Relaxed surfaces of RuC (F-43m)

Miller indices refer to the conventional cell with roughly a = 4.5 Å. A slab's termination, or an adsorbate's site, needn't be the most stable one. Unless it was free, the lattice is the bulk crystal's, which may come from another functional.

A (100) slab (12 C and 12 Ru atoms), relaxed in r2SCAN+rVV10:
24
Lattice="4.5222 0 0 0 4.5222 0 0 0 27.9867" pbc="T T F"
C 1.131 3.392 7.608
Ru 4.48 0.042 8.351
Ru 2.303 2.219 8.351
C 1.131 1.131 9.462
C 3.392 3.392 9.462
Ru 2.261 0 10.599
Ru 0 2.261 10.599
C 3.392 1.131 11.719
C 1.131 3.392 11.755
Ru 4.52 0.002 12.864
Ru 2.263 2.259 12.864
C 1.131 1.131 13.993
C 3.392 3.392 13.993
Ru 2.263 0.002 15.123
Ru 4.52 2.259 15.123
C 1.131 3.392 16.231
C 3.392 1.131 16.267
Ru 0 0 17.388
Ru 2.261 2.261 17.388
C 1.131 1.131 18.524
C 3.392 3.392 18.524
Ru 2.303 0.042 19.636
Ru 4.48 2.219 19.636
C 1.131 3.392 20.379

A (100) slab with Ru2 beyond the crystal's formula (12 C and 14 Ru atoms), relaxed in r2SCAN+rVV10:
26
Lattice="4.5222 0 0 0 4.5222 0 0 0 27.9867" pbc="T T F"
Ru 2.235 2.363 7.097
Ru 0.53 4.071 7.575
C 1.263 1.213 8.26
C 3.388 3.336 8.258
Ru 0.091 2.222 9.485
Ru 2.378 4.507 9.485
C 3.388 1.21 10.624
C 1.188 3.41 10.591
Ru 0.037 0.036 11.703
Ru 2.292 2.303 11.767
C 1.122 1.189 12.865
C 3.408 3.474 12.864
Ru 2.261 0.059 13.993
Ru 0 2.322 13.993
C 3.4 1.189 15.121
C 1.115 3.474 15.123
Ru 2.231 2.303 16.22
Ru 4.485 0.036 16.284
C 1.134 1.21 17.362
C 3.334 3.41 17.396
Ru 4.431 2.222 18.502
Ru 2.144 4.507 18.502
C 3.259 1.213 19.727
C 1.135 3.336 19.729
Ru 3.992 4.071 20.412
Ru 2.287 2.363 20.89

A (100) slab with Ru2 beyond the crystal's formula (12 C and 14 Ru atoms, net moment 4.1 μB), relaxed in r2SCAN+rVV10:
26
Lattice="4.5222 0 0 0 4.5222 0 0 0 27.9867" pbc="T T F"
Ru 2.135 2.45 7.138
Ru 0.442 4.144 7.529
C 1.287 1.193 8.306
C 3.392 3.298 8.305
Ru 0.088 2.216 9.478
Ru 2.367 4.494 9.478
C 3.388 1.195 10.616
C 1.178 3.405 10.591
Ru 0.03 0.027 11.704
Ru 2.288 2.292 11.758
C 1.123 1.176 12.862
C 3.405 3.457 12.864
Ru 2.261 0.048 13.993
Ru 0 2.307 13.993
C 3.399 1.176 15.124
C 1.117 3.457 15.123
Ru 2.234 2.292 16.229
Ru 4.492 0.027 16.283
C 1.134 1.195 17.371
C 3.345 3.405 17.395
Ru 4.434 2.216 18.509
Ru 2.155 4.494 18.508
C 3.235 1.193 19.681
C 1.13 3.298 19.681
Ru 4.08 4.144 20.458
Ru 2.387 2.45 20.849
